Relaxed point defects in AsS (P21/c)

Each is one defect in a periodic cell, named by the atoms that it adds and removes. Nearby atoms may have rearranged, and its site needn't be the most stable one. Unless it was free, the lattice is the bulk crystal's, which may come from another functional.

One interstitial Cu atom (As32CuS32, charge -3), loosely relaxed in r2SCAN+rVV10:
65
Lattice="8.8811 0 8.343 1.1023 9.5817 -8.3606 -1.1023 9.5817 8.3606" pbc="T T T"
As 1.639 9.945 -5.608
S 3.284 9.423 -4.09
As 1.915 6.459 -2.958
S 2.158 12.082 -2.521
As 0.792 4.566 -1.724
S 5.533 9.143 -1.64
As 1.087 13.853 -1.498
As 3.883 5.968 -1.405
As 6.974 7.775 -0.323
S 2.342 4.972 -0.07
S 2.543 14.451 0.048
S 2.555 8.68 0.306
S 8.081 9.592 0.558
As 3.277 10.839 0.694
As 5.847 12.851 1.041
Cu 0.919 15.275 1.301
As 1.519 17.599 1.442
S 1.379 2.036 1.47
S 1.273 11.471 1.663
S 5.157 5.746 2.104
As 1.488 7.803 2.056
S 4.714 10.721 2.326
S 4.855 14.48 2.261
As 7.977 12.644 2.397
As 3.589 17.939 2.84
As 0.503 9.895 3.05
S 8.294 7.103 3.223
S 1.181 4.767 3.405
S 1.558 14.998 3.587
As 3.319 8.049 3.774
As 6.242 15.406 3.764
As 6.353 6.28 3.982
As 2.39 12.979 4.308
S 7.411 13.542 4.335
As 2.582 3.292 4.368
S 7.211 4.194 4.413
S 7.231 9.929 4.431
S 2.059 9.706 4.725
As 0.507 6.047 5.102
S 0.527 12.391 5.503
S 3.818 4.702 5.616
As 5.498 1.266 5.778
As 2.747 6.672 5.82
As 5.862 11.167 5.793
S 3.748 13.83 5.874
As 8.659 9.215 6.031
S 7.519 16.803 6.567
S 4.585 9.537 6.695
S 7.549 7.48 6.968
As 7.603 1.236 7.199
As 7.765 11.138 7.427
S 6.17 13.809 7.799
S 0.975 8.933 7.877
S 6.144 4.69 7.954
As 5.783 8.287 8.148
As 1.969 10.88 8.515
S 6.888 10.021 9.119
As 4.777 13.341 9.446
As 7.675 5.092 9.512
As 7.465 15.367 9.691
S 3.426 10.024 10.043
As 6.856 13.185 10.756
S 6.798 6.728 10.862
S 5.692 9.876 12.525
As 7.277 9.044 13.935

One interstitial Cu atom (As32CuS32, charge -2, atomic moments summing to 0.5 μB), loosely relaxed in r2SCAN+rVV10:
65
Lattice="8.8811 0 8.343 1.1023 9.5817 -8.3606 -1.1023 9.5817 8.3606" pbc="T T T"
As 2.033 10.331 -5.194
S 3.779 10.663 -3.76
As 1.877 6.255 -3.021
S 1.614 12.496 -2.436
S 5.627 9.407 -1.6
As 0.94 4.446 -1.468
As 3.889 6.128 -1.49
As 0.792 14.334 -1.485
S 2.009 9.101 -0.588
As 6.961 8.208 -0.261
S 2.523 5.131 0.035
S 2.508 14.787 0.043
As 3.173 10.882 0.211
S 8.245 9.875 0.586
Cu 2.243 16.929 0.654
As 1.196 8.066 1.211
As 6.282 12.727 1.301
S 1.512 2.104 1.423
S 1.469 11.713 1.472
S 4.433 9.723 1.718
S 4.884 4.903 2.372
S 4.901 14.082 2.423
As 3.855 17.381 2.412
As 0.432 10.036 2.598
S 7.875 6.868 2.669
As 3.2 8.13 2.739
As 8.347 12.901 2.775
As 1.499 17.579 2.86
S 1.08 5.804 3.53
S 1.47 14.559 3.659
As 6.065 15.442 3.821
As 6.168 5.969 3.882
S 6.994 9.842 3.955
S 1.941 9.379 4.162
As 2.221 3.359 4.42
S 7.378 4.163 4.596
As 2.464 12.772 4.62
S 7.493 13.816 4.587
As 5.671 11.018 5.377
As 0.726 6.621 5.512
As 8.472 9.127 5.546
As 5.712 1.457 5.754
S 3.76 4.227 5.895
S 0.718 12.177 5.937
S 3.855 13.936 5.987
S 4.426 9.424 6.359
S 7.415 7.453 6.652
S 7.431 16.97 6.663
As 2.85 6.082 6.825
As 7.673 11.075 6.933
As 7.828 1.382 7.157
S 0.999 9.026 7.598
As 5.656 8.29 7.879
S 6.253 4.514 8.208
S 6.302 14.189 8.226
As 2.072 10.741 8.492
S 6.836 10.065 8.705
As 4.981 12.951 9.608
As 7.738 5.366 9.779
As 7.814 14.851 9.823
S 3.456 9.812 10.066
S 6.486 6.904 10.857
As 7.023 12.823 11.103
S 5.768 9.912 12.528
As 7.377 9.091 13.967

One interstitial Cu atom (As32CuS32, atomic moments summing to 0.5 μB), loosely relaxed in r2SCAN+rVV10:
65
Lattice="8.8811 0 8.343 1.1023 9.5817 -8.3606 -1.1023 9.5817 8.3606" pbc="T T T"
As 1.496 9.986 -5.367
S 3.022 9.036 -3.894
As 1.784 6.355 -2.985
S 1.915 12.291 -2.503
S 5.51 9.338 -1.807
As 1.183 4.303 -1.615
As 3.85 6.301 -1.539
As 1.015 14.009 -1.333
S 1.985 9.076 -0.499
As 6.79 8.138 -0.366
S 2.662 5.043 -0.06
S 2.578 14.546 0.243
As 3.128 10.893 0.277
S 8.007 9.859 0.472
As 1.279 8.065 1.32
S 1.158 2.411 1.41
As 6.398 12.878 1.373
S 1.411 11.7 1.546
As 1.195 17.782 1.463
S 4.469 9.798 1.731
S 5.155 14.54 2.214
S 4.885 4.982 2.418
S 7.9 6.884 2.593
As 0.451 10.011 2.691
As 3.327 8.187 2.804
As 3.286 17.841 2.85
As 8.304 12.866 3.044
S 1.418 14.92 3.561
As 6.266 15.708 3.81
S 1.54 5.368 3.896
As 6.232 6.043 3.887
S 6.784 9.807 4.066
S 2.007 9.36 4.234
As 2.683 13.152 4.285
As 2.549 3.433 4.593
S 7.407 4.21 4.597
S 7.362 13.92 4.728
As 5.588 1.349 5.512
As 5.46 10.953 5.523
As 8.346 9.154 5.601
S 1.09 12.22 5.612
As 0.843 6.368 5.73
S 3.954 14.311 5.756
S 3.946 4.4 6.099
S 4.331 9.367 6.652
S 7.371 16.888 6.683
S 7.378 7.477 6.786
As 7.636 1.263 7.007
As 7.534 11.124 6.952
As 2.879 6.053 7.191
S 0.809 9.18 7.96
As 5.714 8.313 8.096
Cu 8.607 3.089 8.153
S 6.224 14.163 8.217
S 6.759 4.442 8.351
As 1.823 11.096 8.686
S 6.861 10.144 8.808
As 4.926 12.983 9.663
As 7.772 14.791 9.785
As 8.121 5.239 10.092
S 3.082 10.142 10.334
S 6.961 6.937 11.023
As 7.005 12.797 11.12
S 5.763 9.741 12.415
As 7.317 8.962 13.916

One interstitial Cu atom (As32CuS32, charge +2, atomic moments summing to 0.7 μB), loosely relaxed in r2SCAN+rVV10:
65
Lattice="8.8811 0 8.343 1.1023 9.5817 -8.3606 -1.1023 9.5817 8.3606" pbc="T T T"
As 1.716 10.231 -5.651
S 3.084 9.317 -4.075
As 1.731 6.213 -2.793
S 1.874 12.362 -2.475
S 5.481 9.605 -1.756
As 3.918 6.247 -1.513
As 0.928 14.125 -1.424
As 1.196 4.253 -1.32
S 2.118 9.112 -0.464
As 6.71 8.386 -0.311
S 2.841 5.023 0.067
As 3.116 11.002 0.336
S 2.38 14.658 0.259
S 8.027 10.099 0.458
As 6.264 13.064 1.209
As 1.426 8.045 1.332
As 0.966 17.718 1.38
S 1.977 2.071 1.613
S 1.335 11.682 1.593
S 4.499 9.988 1.827
S 4.982 14.776 2.136
S 7.825 6.871 2.53
S 4.887 4.846 2.639
As 0.447 9.931 2.702
As 3.444 8.283 2.843
As 8.214 13.002 2.807
As 2.983 17.435 2.894
S 1.22 14.779 3.703
S 1.615 5.398 3.899
As 6.113 15.754 3.899
As 6.277 6.027 3.954
S 7.03 9.934 4.033
S 2.021 9.356 4.26
As 2.545 13.051 4.392
S 7.336 13.968 4.59
As 2.605 3.499 4.738
S 7.549 4.275 4.7
As 5.586 11.021 5.403
As 5.648 1.548 5.558
As 0.812 6.472 5.63
As 8.56 9.299 5.612
S 3.942 14.245 5.707
S 1.06 12.165 5.867
S 3.927 4.513 6.281
S 4.448 9.273 6.308
S 7.623 7.493 6.618
S 7.226 17.037 6.72
As 7.723 1.464 6.996
As 7.55 11.173 7.008
As 2.761 6.138 7.295
As 5.833 8.271 7.739
S 0.793 8.971 7.923
S 6.537 4.643 8.204
S 6.044 13.994 8.322
As 2.303 10.523 8.619
S 6.778 10.059 8.749
Cu 4.366 7.092 9.228
As 7.668 14.752 9.741
As 7.864 5.438 9.891
As 4.908 12.821 9.911
S 3.404 9.101 10.105
S 6.6 7.085 10.84
As 7.076 12.814 11.226
S 5.748 9.877 12.446
As 7.249 9.064 13.944

One interstitial F atom (As32FS32, charge -1), loosely relaxed in r2SCAN+rVV10:
65
Lattice="8.8811 0 8.343 1.1023 9.5817 -8.3606 -1.1023 9.5817 8.3606" pbc="T T T"
As 1.552 9.941 -5.529
S 3.07 9.431 -4.007
As 1.867 6.443 -2.906
S 1.889 12.253 -2.54
S 5.553 9.306 -1.885
As 0.921 4.524 -1.552
As 1.078 14.005 -1.364
As 3.841 6.24 -1.333
S 1.895 9.065 -0.49
As 6.887 8.244 -0.4
S 2.421 5.142 0.063
As 3.13 10.848 0.228
S 2.69 14.521 0.163
S 8.018 10.061 0.364
As 1.162 8.109 1.356
As 6.17 12.821 1.432
As 1.381 17.753 1.356
S 1.496 11.743 1.548
S 1.22 2.189 1.644
S 4.439 9.697 1.679
S 4.95 5.022 2.257
S 4.969 14.365 2.504
S 7.966 6.92 2.557
As 3.54 17.861 2.614
As 0.471 10.106 2.718
As 3.245 8.162 2.801
As 8.225 12.773 2.922
S 1.533 14.959 3.685
S 1.475 5.294 3.799
As 6.233 6.086 3.779
As 6.259 15.609 3.871
S 6.761 9.754 4.037
S 2.013 9.409 4.249
As 2.496 3.354 4.484
S 7.371 4.253 4.529
As 2.555 13.087 4.51
S 7.479 13.85 4.69
As 5.592 1.332 5.396
As 5.505 10.955 5.506
As 8.334 9.082 5.558
As 0.894 6.33 5.658
S 0.789 12.362 5.736
S 3.935 4.321 5.934
S 3.86 14.149 6.027
S 7.327 7.443 6.749
S 4.341 9.418 6.65
S 7.503 17.014 6.697
As 7.632 1.482 6.899
As 7.607 11.077 6.911
As 2.98 6.011 7.079
S 0.91 9.266 7.905
As 5.687 8.304 8.095
S 6.394 14.239 8.159
S 6.317 4.448 8.318
As 1.885 11.144 8.742
S 6.917 10.116 8.769
F 3.2 7.461 9.401
As 5.039 13.037 9.524
As 7.9 14.85 9.775
As 7.866 5.129 9.859
S 3.288 10.241 10.26
S 6.841 6.835 10.923
As 7.039 12.866 11.071
S 5.834 9.743 12.346
As 7.377 9.113 13.916

One interstitial F atom (As32FS32, charge +1), loosely relaxed in r2SCAN+rVV10:
65
Lattice="8.8811 0 8.343 1.1023 9.5817 -8.3606 -1.1023 9.5817 8.3606" pbc="T T T"
As 1.708 10.008 -5.683
S 3.291 9.33 -4.191
As 1.853 6.332 -2.825
S 2.094 12.333 -2.503
S 5.459 9.362 -1.702
As 0.833 4.503 -1.42
As 1.12 14.049 -1.387
As 3.816 6.118 -1.234
S 2.063 9.071 -0.362
As 6.831 8.204 -0.331
S 2.718 14.793 0.054
S 2.383 5.064 0.171
S 8.048 9.983 0.44
As 3.26 10.884 0.383
As 1.257 17.6 1.298
S 1.57 2.092 1.517
As 1.276 8.132 1.478
As 6.134 12.582 1.519
S 1.584 11.766 1.636
S 4.524 9.743 1.883
S 4.931 5.077 2.297
S 8.015 6.911 2.539
S 4.809 13.957 2.691
As 3.38 17.684 2.674
As 0.506 10.133 2.785
As 3.307 8.2 2.963
As 8.146 12.363 3.143
S 1.344 5.302 3.654
As 6.273 6.141 3.775
S 1.478 14.784 3.789
S 7.163 10.382 4.045
As 5.965 15.368 4.002
As 2.589 3.561 4.441
S 1.977 9.408 4.365
S 7.35 4.287 4.565
As 2.414 12.901 4.685
S 7.596 13.846 4.708
As 0.662 6.369 5.455
As 5.465 1.426 5.599
As 8.816 9.638 5.646
As 5.777 11.369 5.694
S 3.924 4.762 5.806
S 0.606 12.282 5.904
S 7.741 7.787 6.201
S 3.774 13.964 6.161
S 4.662 9.538 6.292
S 7.357 17.019 6.624
As 2.773 6.382 6.841
As 7.579 1.48 6.982
As 7.766 11.283 7.266
As 5.995 8.249 7.594
S 0.792 9.024 7.806
S 6.297 14.185 8.199
S 6.007 4.4 8.392
As 2.054 10.797 8.5
F 8.078 6.421 8.774
S 6.962 9.904 8.786
As 4.944 13.019 9.615
As 7.855 14.777 9.776
As 7.327 5.315 9.941
S 3.427 9.63 9.862
S 6.109 6.971 10.869
As 6.975 12.841 11.12
S 5.588 9.874 12.422
As 7.201 9.162 13.868

One interstitial F atom (As32FS32, atomic moments summing to 0.6 μB), loosely relaxed in r2SCAN+rVV10:
65
Lattice="8.8811 0 8.343 1.1023 9.5817 -8.3606 -1.1023 9.5817 8.3606" pbc="T T T"
As 1.575 10.013 -5.59
S 3.139 9.373 -4.052
As 1.871 6.351 -2.771
S 2.111 12.245 -2.569
S 5.519 9.357 -1.753
As 1.039 13.906 -1.483
As 0.992 4.415 -1.429
As 3.896 6.148 -1.258
S 1.986 9.08 -0.409
As 6.856 8.253 -0.29
S 2.578 14.684 0.029
S 2.525 5.023 0.163
As 3.179 10.856 0.384
S 8.016 10.069 0.455
As 6.05 12.914 1.322
As 1.194 8.09 1.394
As 1.327 17.673 1.394
S 1.404 2.141 1.625
S 1.508 11.727 1.658
S 4.465 9.705 1.853
S 5.006 5.12 2.348
S 4.903 14.491 2.429
S 8.072 6.918 2.579
As 0.447 10.06 2.776
As 8.125 12.759 2.777
As 3.235 8.131 2.895
As 3.385 17.833 2.854
S 1.328 5.223 3.615
As 6.33 6.178 3.848
S 1.518 14.898 3.794
As 6.261 15.62 3.823
S 6.865 9.733 4.081
S 1.947 9.325 4.338
As 2.642 3.541 4.468
S 7.405 4.323 4.635
As 2.598 13.036 4.579
S 7.423 13.798 4.582
As 0.273 6.21 5.271
As 5.562 1.374 5.523
As 5.598 11.003 5.49
As 8.409 9.09 5.633
S 0.848 12.278 5.819
S 3.918 4.705 5.923
S 3.931 14.096 6.065
S 4.444 9.509 6.697
S 7.423 17.013 6.754
As 2.602 6.3 6.869
S 7.38 7.51 6.892
As 7.713 11.162 6.872
As 7.624 1.491 6.986
S 0.921 9.109 7.927
F 3.909 6.709 8.084
S 6.254 4.461 8.209
As 5.795 8.495 8.227
S 6.398 14.175 8.25
As 2.013 10.964 8.691
S 7.043 10.325 8.789
As 7.812 5.114 9.741
As 5.025 13.05 9.67
As 7.937 14.78 9.835
S 3.369 9.916 10.17
S 6.843 6.821 10.87
As 7.041 12.863 11.199
S 5.762 9.783 12.429
As 7.306 9.117 13.975

One interstitial Cl atom (As32ClS32, charge -1), relaxed in r2SCAN+rVV10:
65
Lattice="8.8811 0 8.343 1.1023 9.5817 -8.3606 -1.1023 9.5817 8.3606" pbc="T T T"
As 1.559 10.199 -5.631
S 3.069 9.539 -4.048
As 1.977 6.238 -2.901
S 2.189 12.197 -2.315
S 5.519 9.217 -1.87
As 0.945 4.523 -1.365
As 3.995 6.007 -1.377
As 1.081 13.888 -1.311
S 2.08 8.989 -0.496
As 6.855 8.128 -0.388
S 2.594 5.052 0.137
S 2.619 14.796 0.101
S 7.81 10 0.505
As 3.398 10.568 0.576
As 5.897 13.469 1.015
As 1.117 7.905 1.151
S 1.498 2.225 1.544
As 1.236 17.749 1.454
S 1.621 11.426 1.739
S 4.51 8.98 1.775
S 5.072 15.289 2.087
S 5.068 4.874 2.322
S 8.047 6.861 2.527
As 7.867 12.974 2.469
As 3.077 7.583 2.73
As 0.477 9.771 2.723
Cl 4.689 12.053 2.835
As 3.274 17.871 2.946
S 1.212 5.075 3.743
As 6.467 15.954 3.697
As 6.349 6.036 3.791
S 1.532 14.564 3.77
S 7.028 9.982 4.09
S 1.975 8.919 4.229
S 7.331 13.964 4.375
As 2.591 3.45 4.56
S 7.517 4.239 4.589
As 2.452 12.677 4.706
As 5.508 1.359 5.549
As 0.527 6.215 5.5
As 8.56 9.199 5.573
As 5.793 11.134 5.601
S 3.886 4.793 5.832
S 0.627 12.24 6.02
S 3.891 13.822 6.05
S 7.539 7.491 6.616
S 4.577 9.506 6.594
S 7.556 17.086 6.734
As 2.658 6.374 6.858
As 7.479 1.527 7.126
As 7.856 11.079 7.063
S 6.416 4.897 7.969
As 5.871 8.268 7.974
S 0.882 9.09 7.96
S 6.457 14.091 8.209
As 2.08 10.904 8.659
S 7.078 10.012 8.828
As 7.912 5.237 9.613
As 5.175 12.876 9.643
As 7.98 14.761 9.784
S 3.375 9.81 10.165
S 7.16 7.019 10.839
As 7.21 12.803 11.157
S 5.845 9.929 12.472
As 7.376 9.286 14.051

One interstitial Cl atom (As32ClS32, charge +1), relaxed in r2SCAN+rVV10:
65
Lattice="8.8811 0 8.343 1.1023 9.5817 -8.3606 -1.1023 9.5817 8.3606" pbc="T T T"
As 1.556 9.898 -5.678
S 3.137 9.274 -4.149
As 1.93 6.356 -2.76
S 2.081 11.995 -2.608
S 5.535 9.283 -1.832
As 0.998 4.435 -1.434
As 0.934 13.517 -1.373
As 3.907 6.166 -1.179
As 6.877 8.209 -0.351
S 1.966 9.034 -0.421
S 2.478 14.401 0.027
S 2.49 5.036 0.196
S 8.025 10.038 0.391
As 3.258 10.718 0.413
As 1.428 17.694 1.205
As 1.155 8.04 1.37
S 1.308 2.132 1.641
As 6.196 12.732 1.567
S 1.653 11.638 1.745
S 4.504 9.465 1.815
S 5.036 5.008 2.323
S 8 6.984 2.638
S 5.004 14.345 2.608
As 3.446 17.883 2.72
As 3.205 7.939 2.841
As 0.528 9.999 2.829
As 8.383 12.86 2.831
S 1.178 5.087 3.629
As 6.284 15.798 3.722
As 6.259 6.154 3.844
S 1.624 14.903 3.826
S 6.919 9.834 4.085
S 1.997 9.134 4.345
As 2.552 3.375 4.428
S 7.692 14.064 4.596
S 7.397 4.362 4.684
As 2.673 13.043 4.658
As -0.174 5.783 5.208
As 5.55 1.331 5.453
As 5.811 11.259 5.484
As 8.415 9.026 5.615
S 0.888 12.297 5.838
S 3.805 4.588 5.86
S 3.975 14.121 6.167
S 4.52 9.958 6.739
S 7.465 17.007 6.685
As 2.302 5.993 6.77
As 7.939 11.156 6.837
As 7.614 1.473 6.917
S 7.221 7.613 6.913
S 0.989 9.276 7.824
Cl 3.795 6.957 8.085
As 5.801 8.825 8.245
S 6.162 4.251 8.252
S 6.535 14.214 8.307
As 1.99 11.131 8.704
S 7.252 10.484 8.794
As 7.784 5.148 9.566
As 5.186 13.004 9.685
As 7.982 14.882 9.959
S 3.363 10.083 10.172
S 6.801 6.888 10.663
As 7.151 12.917 11.29
S 5.784 9.782 12.354
As 7.332 9.124 13.904

One interstitial Cl atom (As32ClS32, atomic moments summing to 0.6 μB), relaxed in r2SCAN+rVV10:
65
Lattice="8.8811 0 8.343 1.1023 9.5817 -8.3606 -1.1023 9.5817 8.3606" pbc="T T T"
As 1.552 9.932 -5.583
S 3.137 9.328 -4.054
As 1.885 6.352 -2.79
S 2.117 12.18 -2.642
S 5.57 9.328 -1.823
As 0.948 13.794 -1.572
As 0.948 4.467 -1.412
As 3.875 6.172 -1.229
S 1.919 9.05 -0.451
As 6.923 8.189 -0.401
S 2.439 14.636 -0.065
S 2.464 5.091 0.189
As 3.25 10.741 0.311
S 8.083 9.978 0.402
As 1.427 17.704 1.337
As 1.115 8.101 1.372
As 6.062 12.625 1.423
S 1.303 2.144 1.69
S 4.492 9.485 1.734
S 1.696 11.722 1.652
S 5.035 5.087 2.32
S 4.84 14.145 2.522
S 8.029 6.998 2.609
As 3.193 8.004 2.814
As 0.559 10.116 2.783
As 8.164 12.675 2.839
As 3.453 17.91 2.828
S 1.253 5.156 3.532
As 6.29 6.197 3.843
S 1.573 14.864 3.815
As 6.146 15.494 3.775
S 6.761 9.707 4.126
S 2.036 9.271 4.313
As 2.627 3.522 4.407
S 7.439 13.787 4.588
S 7.409 4.388 4.667
As 2.606 12.995 4.66
As 0.231 6.125 5.207
As 5.607 1.389 5.506
As 5.651 11.146 5.518
As 8.321 9.028 5.65
S 3.816 4.798 5.833
S 0.817 12.305 5.877
S 3.916 14.084 6.155
S 7.475 16.985 6.607
As 2.393 6.291 6.776
As 7.855 11.227 6.754
S 4.482 9.829 6.886
As 7.677 1.462 6.961
S 7.247 7.622 7.06
S 0.975 9.238 7.915
S 6.152 4.195 8.23
S 6.49 14.241 8.272
As 5.85 8.845 8.423
Cl 3.915 6.891 8.481
S 7.279 10.603 8.769
As 1.971 11.111 8.764
As 7.708 5.003 9.686
As 5.148 13.06 9.676
As 7.975 14.892 9.893
S 3.346 10.114 10.257
S 6.672 6.699 10.763
As 7.131 12.948 11.254
S 5.806 9.843 12.37
As 7.354 9.131 13.888

One interstitial Co atom (As32CoS32, charge +3), relaxed in r2SCAN+rVV10:
65
Lattice="8.8811 0 8.343 1.1023 9.5817 -8.3606 -1.1023 9.5817 8.3606" pbc="T T T"
As 2.114 10.162 -5.511
S 3.354 8.824 -4.159
As 1.69 6.168 -2.756
S 1.656 12.569 -2.46
As 3.946 6.324 -1.626
S 5.46 9.832 -1.631
As 0.905 14.407 -1.381
As 1.31 4.238 -1.191
S 2.15 9.177 -0.486
As 6.657 8.541 -0.239
S 3.004 5.112 0.047
As 3.053 11.115 0.313
S 2.413 14.697 0.314
S 8.158 10.171 0.438
As 6.28 12.931 1.196
As 1.489 8.101 1.317
As 0.851 17.778 1.287
S 1.247 11.733 1.546
S 2.607 1.778 1.804
S 4.483 10.164 1.813
S 4.958 14.629 2.092
S 7.781 6.875 2.552
As 2.836 16.92 2.6
S 4.878 4.811 2.703
As 0.442 9.957 2.672
As 3.5 8.403 2.81
As 8.272 13.048 2.75
S 1.095 14.668 3.75
As 5.978 15.633 3.938
S 1.676 5.554 3.953
As 6.253 6.016 3.997
S 7.115 9.968 4.019
S 2.038 9.438 4.227
As 2.523 12.999 4.395
S 7.376 13.995 4.56
As 2.415 3.531 4.735
S 7.561 4.294 4.731
As 5.598 10.977 5.366
As 5.681 1.626 5.563
As 8.59 9.325 5.647
S 3.972 14.282 5.6
As 1.012 6.674 5.72
S 1.185 12.14 6.01
S 4.485 9.139 6.155
S 3.876 4.312 6.285
S 7.67 7.482 6.631
S 7.047 17.039 6.753
As 7.808 1.455 6.914
As 7.497 11.148 7.049
As 2.925 6.006 7.381
As 5.832 8.233 7.655
S 0.756 9.002 7.857
S 6.166 4.989 8.213
S 6.014 14.016 8.348
As 2.555 10.186 8.564
S 6.672 10.008 8.753
Co 4.729 6.663 8.984
As 7.805 5.536 9.792
As 7.64 14.773 9.761
S 3.497 8.443 9.885
As 4.911 12.816 9.943
S 6.345 7.063 10.646
As 7.081 12.831 11.251
S 5.623 9.858 12.419
As 7.104 8.967 13.891

One interstitial Co atom (As32CoS32, charge +1, atomic moments summing to 1.8 μB), loosely relaxed in r2SCAN+rVV10:
65
Lattice="8.8811 0 8.343 1.1023 9.5817 -8.3606 -1.1023 9.5817 8.3606" pbc="T T T"
As 1.395 10.004 -5.693
S 2.886 9.378 -4.103
As 1.638 6.209 -2.829
S 1.894 12.305 -2.503
S 5.479 9.474 -1.925
As 3.805 6.266 -1.5
As 1.245 4.141 -1.433
As 0.973 14.03 -1.359
As 6.688 8.188 -0.488
S 1.991 9.126 -0.537
S 2.763 4.956 0.04
S 2.517 14.585 0.238
As 3.12 10.946 0.26
S 7.897 9.873 0.446
As 1.302 8.078 1.271
As 1.188 17.655 1.337
As 6.357 12.933 1.355
S 1.329 2.168 1.505
S 1.405 11.686 1.571
S 4.464 9.825 1.693
S 5.161 14.646 2.148
S 4.915 4.926 2.522
S 7.836 6.931 2.53
As 0.459 9.976 2.696
As 3.352 8.187 2.755
As 3.175 17.771 2.899
As 8.221 12.887 3.064
S 1.264 14.89 3.664
As 6.285 15.781 3.757
S 1.574 5.35 3.883
As 6.255 6.071 3.927
S 6.731 9.794 4.088
S 2.038 9.326 4.216
As 2.664 13.174 4.289
S 7.513 4.288 4.632
As 2.572 3.44 4.651
S 7.292 13.973 4.728
As 5.658 1.477 5.491
As 8.3 9.149 5.624
As 5.444 10.965 5.552
As 0.823 6.368 5.685
S 1.166 12.163 5.68
S 3.938 14.367 5.718
S 3.937 4.443 6.153
S 7.327 16.951 6.635
S 4.326 9.363 6.669
S 7.366 7.473 6.818
As 7.532 11.127 6.97
As 7.652 1.315 7.058
As 2.833 6.101 7.197
S 0.898 9.052 7.892
As 5.713 8.315 8.128
S 6.157 14.149 8.235
Co 8.648 3.002 8.36
S 6.819 4.422 8.352
As 2.044 10.853 8.664
S 6.862 10.151 8.828
As 4.956 12.948 9.748
As 7.742 14.851 9.726
As 8.135 5.204 10.124
S 3.257 9.823 10.262
S 7.027 6.952 11.011
As 7.078 12.879 11.137
S 5.859 9.865 12.418
As 7.344 9.021 13.932

One interstitial Co atom (As32CoS32, charge -1), relaxed in r2SCAN+rVV10:
65
Lattice="8.8811 0 8.343 1.1023 9.5817 -8.3606 -1.1023 9.5817 8.3606" pbc="T T T"
As 1.529 10.029 -5.653
S 3.081 9.384 -4.105
As 1.872 6.32 -2.785
S 2.012 12.328 -2.649
S 5.437 9.356 -1.778
As 1.029 14.031 -1.524
As 0.999 4.382 -1.43
As 3.919 6.053 -1.303
S 1.84 8.699 -0.6
As 6.776 8.3 -0.291
S 2.581 14.68 0.03
S 2.587 4.898 0.128
As 2.789 10.921 0.345
S 7.943 10.134 0.405
Co 0.749 10.065 0.729
As 6.061 13.002 1.268
As 1.26 17.659 1.348
As 1.243 7.903 1.413
S 1.412 2.122 1.553
S 4.335 9.896 1.709
S 1.043 12.008 1.718
S 4.979 5.086 2.297
S 4.943 14.612 2.368
S 8.035 6.891 2.525
As 8.132 12.813 2.735
As 3.337 8.267 2.833
As 3.306 17.785 2.836
As 0.33 10.164 3.016
S 1.481 5.353 3.648
As 6.276 6.191 3.79
S 1.471 14.853 3.765
As 6.299 15.67 3.828
S 6.912 9.834 4.101
S 2.089 9.463 4.285
As 2.605 3.525 4.425
As 2.542 12.968 4.496
S 7.343 4.345 4.627
S 7.447 13.837 4.561
As 5.489 1.329 5.452
As 0.755 6.386 5.453
As 8.497 9.038 5.549
As 5.751 11.112 5.568
S 0.797 12.246 5.786
S 3.929 4.615 5.897
S 3.912 14 5.976
S 7.398 7.412 6.705
S 4.539 9.583 6.675
S 7.367 17.017 6.802
As 7.552 1.498 6.906
As 2.802 6.253 6.943
As 8.053 10.995 7.061
S 0.881 9.071 7.877
As 5.832 8.331 8.055
S 6.281 4.595 8.195
S 6.394 14.075 8.232
As 2.019 10.901 8.631
S 7.204 10.024 8.862
As 7.853 5.197 9.749
As 4.996 12.996 9.653
As 7.911 14.712 9.835
S 3.346 9.808 10.114
S 6.901 6.886 10.912
As 6.984 12.83 11.224
S 5.702 9.71 12.398
As 7.252 9.079 13.958

One interstitial Co atom (As32CoS32, atomic moments summing to 0.9 μB), loosely relaxed in r2SCAN+rVV10:
65
Lattice="8.8811 0 8.343 1.1023 9.5817 -8.3606 -1.1023 9.5817 8.3606" pbc="T T T"
As 1.525 10.02 -5.667
S 3.062 9.376 -4.104
As 1.878 6.301 -2.783
S 1.994 12.312 -2.663
S 5.437 9.343 -1.8
As 1.016 14.013 -1.531
As 1.001 4.369 -1.426
As 3.909 6.09 -1.273
S 1.906 8.803 -0.615
As 6.782 8.288 -0.317
S 2.567 14.653 0.029
S 2.561 4.938 0.148
As 2.883 10.952 0.315
S 7.931 10.119 0.407
Co 0.731 10.128 0.736
As 1.257 7.934 1.339
As 6.064 13.018 1.265
As 1.25 17.644 1.343
S 1.396 2.134 1.565
S 4.333 9.906 1.706
S 1.207 11.987 1.811
S 4.974 5.073 2.293
S 4.936 14.621 2.364
S 8.026 6.884 2.518
As 8.14 12.829 2.723
As 3.324 8.243 2.784
As 3.293 17.787 2.835
As 0.316 10.243 3.051
S 1.454 5.358 3.653
As 6.274 6.168 3.783
S 1.506 14.84 3.78
As 6.294 15.687 3.816
S 6.9 9.832 4.099
S 2.034 9.362 4.259
As 2.59 3.525 4.413
S 7.454 13.857 4.547
S 7.352 4.327 4.613
As 2.593 12.987 4.559
As 5.488 1.329 5.446
As 0.728 6.378 5.466
As 8.472 8.986 5.538
As 5.79 11.118 5.595
S 0.851 12.236 5.822
S 3.916 4.605 5.889
S 3.934 14.046 6.029
S 7.375 7.381 6.706
S 4.541 9.613 6.706
S 7.373 17.012 6.782
As 7.542 1.492 6.914
As 2.783 6.232 6.945
As 7.977 10.954 7.033
S 0.886 9.078 7.892
As 5.795 8.292 8.05
S 6.28 4.6 8.185
S 6.406 14.059 8.228
As 2.012 10.906 8.667
S 7.17 10.007 8.861
As 7.852 5.205 9.734
As 4.996 12.989 9.652
As 7.911 14.72 9.829
S 3.349 9.813 10.138
S 6.893 6.901 10.886
As 6.988 12.827 11.205
S 5.708 9.713 12.397
As 7.255 9.088 13.961
